Relaxed surfaces of KBa2CrTa2O9 (P-3m1)

Miller indices refer to the conventional cell with roughly a = 5.7 Å, c = 7.0 Å. A slab's termination, or an adsorbate's site, needn't be the most stable one. Unless it was free, the lattice is the bulk crystal's, which may come from another functional.

A (01-12) slab (8 Ba, 4 Cr, 4 K, 36 O and 8 Ta atoms), relaxed in r2SCAN:
60
Lattice="5.6756 0 0 0 12.0561 0 0 0 27.1819" pbc="T T F"
O 5.629 9.563 7.275
Ba 2.79 2.516 8.387
O 5.628 2.533 8.412
Ta 5.628 8.331 8.56
O 1.479 7.277 8.804
O 4.101 7.278 8.804
K 5.628 11.899 9.085
O 2.79 0.086 9.371
Cr 2.79 5.977 9.493
O 1.407 4.608 9.728
O 4.174 4.608 9.728
Ta 5.628 3.326 10.08
O 5.628 9.331 10.165
Ba 2.79 9.441 10.266
O 1.377 2.023 10.755
O 4.204 2.023 10.755
Ta 2.79 0.625 11.195
O 2.791 6.682 11.226
Ba 5.628 6.583 11.291
O 1.389 11.36 11.69
O 4.191 11.36 11.69
K 2.79 3.954 12.172
O 5.628 4.029 12.204
Cr 5.628 10.058 12.197
O 1.394 8.678 12.573
O 4.187 8.678 12.573
O 2.79 1.31 13.146
Ba 5.628 1.295 13.08
Ta 2.79 7.42 13.127
O 1.372 6.012 13.59
O 4.209 6.012 13.59
O 5.628 10.714 14.033
Ta 5.628 4.604 14.053
Ba 2.79 10.729 14.1
O 1.349 3.347 14.606
O 4.232 3.347 14.606
Cr 2.79 1.966 14.983
O 2.79 7.996 14.976
K 5.628 8.071 15.008
O 1.354 0.665 15.49
O 4.227 0.665 15.49
Ba 2.79 5.441 15.889
O 5.629 5.343 15.954
Ta 5.628 11.4 15.985
O 1.366 10.002 16.425
O 4.215 10.002 16.425
Ba 5.628 2.583 16.914
O 2.79 2.694 17.015
Ta 2.79 8.698 17.1
O 1.336 7.417 17.451
O 4.245 7.416 17.452
Cr 5.628 6.048 17.686
O 5.628 11.938 17.809
K 2.79 0.125 18.093
O 1.264 4.748 18.375
O 4.318 4.747 18.375
Ta 2.79 3.694 18.62
O 2.791 9.492 18.767
Ba 5.628 9.509 18.793
O 2.79 2.462 19.905

A (01-12) slab with CO added as an adsorbate (8 Ba, 1 C, 4 Cr, 4 K, 37 O and 8 Ta atoms), relaxed in r2SCAN with the first 41 atoms held:
62
Lattice="5.6756 0 0 0 12.0561 0 0 0 27.1819" pbc="T T F"
O 5.629 9.563 6.025
Ba 2.79 2.516 7.137
O 5.628 2.533 7.162
Ta 5.628 8.331 7.31
O 1.479 7.277 7.554
O 4.101 7.278 7.554
K 5.628 11.899 7.835
O 2.79 0.086 8.121
Cr 2.79 5.977 8.243
O 1.407 4.608 8.478
O 4.174 4.608 8.478
Ta 5.628 3.326 8.83
O 5.628 9.331 8.915
Ba 2.79 9.441 9.016
O 1.377 2.023 9.505
O 4.204 2.023 9.505
Ta 2.79 0.625 9.945
Ba 5.628 6.583 10.041
O 2.791 6.682 9.976
O 1.389 11.36 10.44
O 4.191 11.36 10.44
K 2.79 3.954 10.922
Cr 5.628 10.058 10.947
O 5.628 4.029 10.954
O 1.394 8.678 11.323
O 4.187 8.678 11.323
Ba 5.628 1.295 11.83
O 2.79 1.31 11.896
Ta 2.79 7.42 11.877
O 1.372 6.012 12.34
O 4.209 6.012 12.34
Ta 5.628 4.604 12.803
Ba 2.79 10.729 12.85
O 5.628 10.714 12.783
O 1.349 3.347 13.356
O 4.232 3.347 13.356
Cr 2.79 1.966 13.733
O 2.79 7.996 13.726
K 5.628 8.071 13.758
O 1.354 0.665 14.24
O 4.227 0.665 14.24
Ba 2.79 5.44 14.644
O 5.628 5.342 14.723
Ta 5.628 11.402 14.731
O 1.366 10.003 15.175
O 4.214 10.003 15.175
Ba 5.628 2.586 15.642
O 2.791 2.657 15.756
Ta 2.791 8.69 15.836
O 1.344 7.406 16.165
O 4.237 7.406 16.165
Cr 5.628 6.068 16.507
O 5.628 11.94 16.556
K 2.79 0.095 16.828
O 1.272 4.7 17.124
O 4.309 4.701 17.125
Ta 2.79 3.639 17.365
O 2.79 9.469 17.516
Ba 5.629 9.516 17.527
C 5.625 6.351 18.599
O 2.789 2.415 18.657
O 5.621 6.224 19.721

A (01-12) slab with CO added as an adsorbate (8 Ba, 1 C, 4 Cr, 4 K, 37 O and 8 Ta atoms), relaxed in r2SCAN with the first 41 atoms held:
62
Lattice="5.6756 0 0 0 12.0561 0 0 0 27.1819" pbc="T T F"
O 5.629 9.563 6.025
Ba 2.79 2.516 7.137
O 5.628 2.533 7.162
Ta 5.628 8.331 7.31
O 1.479 7.277 7.554
O 4.101 7.278 7.554
K 5.628 11.899 7.835
O 2.79 0.086 8.121
Cr 2.79 5.977 8.243
O 1.407 4.608 8.478
O 4.174 4.608 8.478
Ta 5.628 3.326 8.83
O 5.628 9.331 8.915
Ba 2.79 9.441 9.016
O 1.377 2.023 9.505
O 4.204 2.023 9.505
Ta 2.79 0.625 9.945
Ba 5.628 6.583 10.041
O 2.791 6.682 9.976
O 1.389 11.36 10.44
O 4.191 11.36 10.44
K 2.79 3.954 10.922
Cr 5.628 10.058 10.947
O 5.628 4.029 10.954
O 1.394 8.678 11.323
O 4.187 8.678 11.323
Ba 5.628 1.295 11.83
O 2.79 1.31 11.896
Ta 2.79 7.42 11.877
O 1.372 6.012 12.34
O 4.209 6.012 12.34
Ta 5.628 4.604 12.803
Ba 2.79 10.729 12.85
O 5.628 10.714 12.783
O 1.349 3.347 13.356
O 4.232 3.347 13.356
Cr 2.79 1.966 13.733
O 2.79 7.996 13.726
K 5.628 8.071 13.758
O 1.354 0.665 14.24
O 4.227 0.665 14.24
Ba 2.786 5.434 14.646
O 5.586 5.329 14.677
Ta 5.655 11.435 14.721
O 4.225 10.028 15.135
O 1.344 9.97 15.231
Ba 5.597 2.629 15.638
O 2.797 2.667 15.738
Ta 2.919 8.824 15.868
O 4.19 7.423 16.179
O 5.621 12.003 16.539
Cr 5.524 5.979 16.589
O 1.367 7.428 16.55
K 2.793 0.19 16.812
O 1.183 4.591 17.067
O 4.219 4.706 17.202
Ta 2.729 3.602 17.382
O 2.942 9.643 17.505
C 0.891 7.061 17.849
Ba 5.64 9.806 17.786
O 2.709 2.291 18.592
O 1.289 7.59 18.856

A (01-12) slab (8 Ba, 4 Cr, 4 K, 36 O and 8 Ta atoms), relaxed in HSE06+D4 with the first 41 atoms held:
60
Lattice="5.6756 0 0 0 12.0561 0 0 0 27.1819" pbc="T T F"
O 5.629 9.563 6.025
Ba 2.79 2.516 7.137
O 5.628 2.533 7.162
Ta 5.628 8.331 7.31
O 1.479 7.277 7.554
O 4.101 7.278 7.554
K 5.628 11.899 7.835
O 2.79 0.086 8.121
Cr 2.79 5.977 8.243
O 1.407 4.608 8.478
O 4.174 4.608 8.478
Ta 5.628 3.326 8.83
O 5.628 9.331 8.915
Ba 2.79 9.441 9.016
O 1.377 2.023 9.505
O 4.204 2.023 9.505
Ta 2.79 0.625 9.945
Ba 5.628 6.583 10.041
O 2.791 6.682 9.976
O 1.389 11.36 10.44
O 4.191 11.36 10.44
K 2.79 3.954 10.922
Cr 5.628 10.058 10.947
O 5.628 4.029 10.954
O 1.394 8.678 11.323
O 4.187 8.678 11.323
Ba 5.628 1.295 11.83
O 2.79 1.31 11.896
Ta 2.79 7.42 11.877
O 1.372 6.012 12.34
O 4.209 6.012 12.34
Ta 5.628 4.604 12.803
Ba 2.79 10.729 12.85
O 5.628 10.714 12.783
O 1.349 3.347 13.356
O 4.232 3.347 13.356
Cr 2.79 1.966 13.733
O 2.79 7.996 13.726
K 5.628 8.071 13.758
O 1.354 0.665 14.24
O 4.227 0.665 14.24
Ba 2.79 5.442 14.608
O 5.629 5.342 14.676
Ta 5.628 11.4 14.718
O 1.366 10 15.151
O 4.215 9.999 15.151
Ba 5.628 2.576 15.628
O 2.79 2.695 15.743
Ta 2.79 8.695 15.823
O 1.337 7.419 16.173
O 4.244 7.418 16.173
Cr 5.628 6.05 16.402
O 5.628 11.924 16.538
K 2.79 0.126 16.855
O 1.267 4.753 17.077
O 4.314 4.752 17.077
Ta 2.79 3.707 17.335
O 2.791 9.487 17.483
Ba 5.628 9.503 17.492
O 2.79 2.494 18.628

A (01-12) slab with CO added as an adsorbate (8 Ba, 1 C, 4 Cr, 4 K, 37 O and 8 Ta atoms), relaxed in HSE06+D4 with the first 41 atoms held:
62
Lattice="5.6756 0 0 0 12.0561 0 0 0 27.1819" pbc="T T F"
O 5.629 9.563 6.025
Ba 2.79 2.516 7.137
O 5.628 2.533 7.162
Ta 5.628 8.331 7.31
O 1.479 7.277 7.554
O 4.101 7.278 7.554
K 5.628 11.899 7.835
O 2.79 0.086 8.121
Cr 2.79 5.977 8.243
O 1.407 4.608 8.478
O 4.174 4.608 8.478
Ta 5.628 3.326 8.83
O 5.628 9.331 8.915
Ba 2.79 9.441 9.016
O 1.377 2.023 9.505
O 4.204 2.023 9.505
Ta 2.79 0.625 9.945
Ba 5.628 6.583 10.041
O 2.791 6.682 9.976
O 1.389 11.36 10.44
O 4.191 11.36 10.44
K 2.79 3.954 10.922
Cr 5.628 10.058 10.947
O 5.628 4.029 10.954
O 1.394 8.678 11.323
O 4.187 8.678 11.323
Ba 5.628 1.295 11.83
O 2.79 1.31 11.896
Ta 2.79 7.42 11.877
O 1.372 6.012 12.34
O 4.209 6.012 12.34
Ta 5.628 4.604 12.803
Ba 2.79 10.729 12.85
O 5.628 10.714 12.783
O 1.349 3.347 13.356
O 4.232 3.347 13.356
Cr 2.79 1.966 13.733
O 2.79 7.996 13.726
K 5.628 8.071 13.758
O 1.354 0.665 14.24
O 4.227 0.665 14.24
Ba 2.791 5.444 14.614
O 5.628 5.341 14.69
Ta 5.628 11.401 14.715
O 1.365 10.001 15.156
O 4.215 10.002 15.155
Ba 5.627 2.58 15.606
O 2.789 2.661 15.739
Ta 2.791 8.684 15.816
O 1.348 7.405 16.145
O 4.238 7.408 16.143
Cr 5.629 6.062 16.465
O 5.628 11.927 16.536
K 2.791 0.096 16.835
O 1.27 4.709 17.093
O 4.303 4.712 17.086
Ta 2.788 3.656 17.333
O 2.792 9.462 17.488
Ba 5.629 9.513 17.469
O 2.791 2.456 18.638
C 5.601 6.333 18.627
O 5.583 6.19 19.739
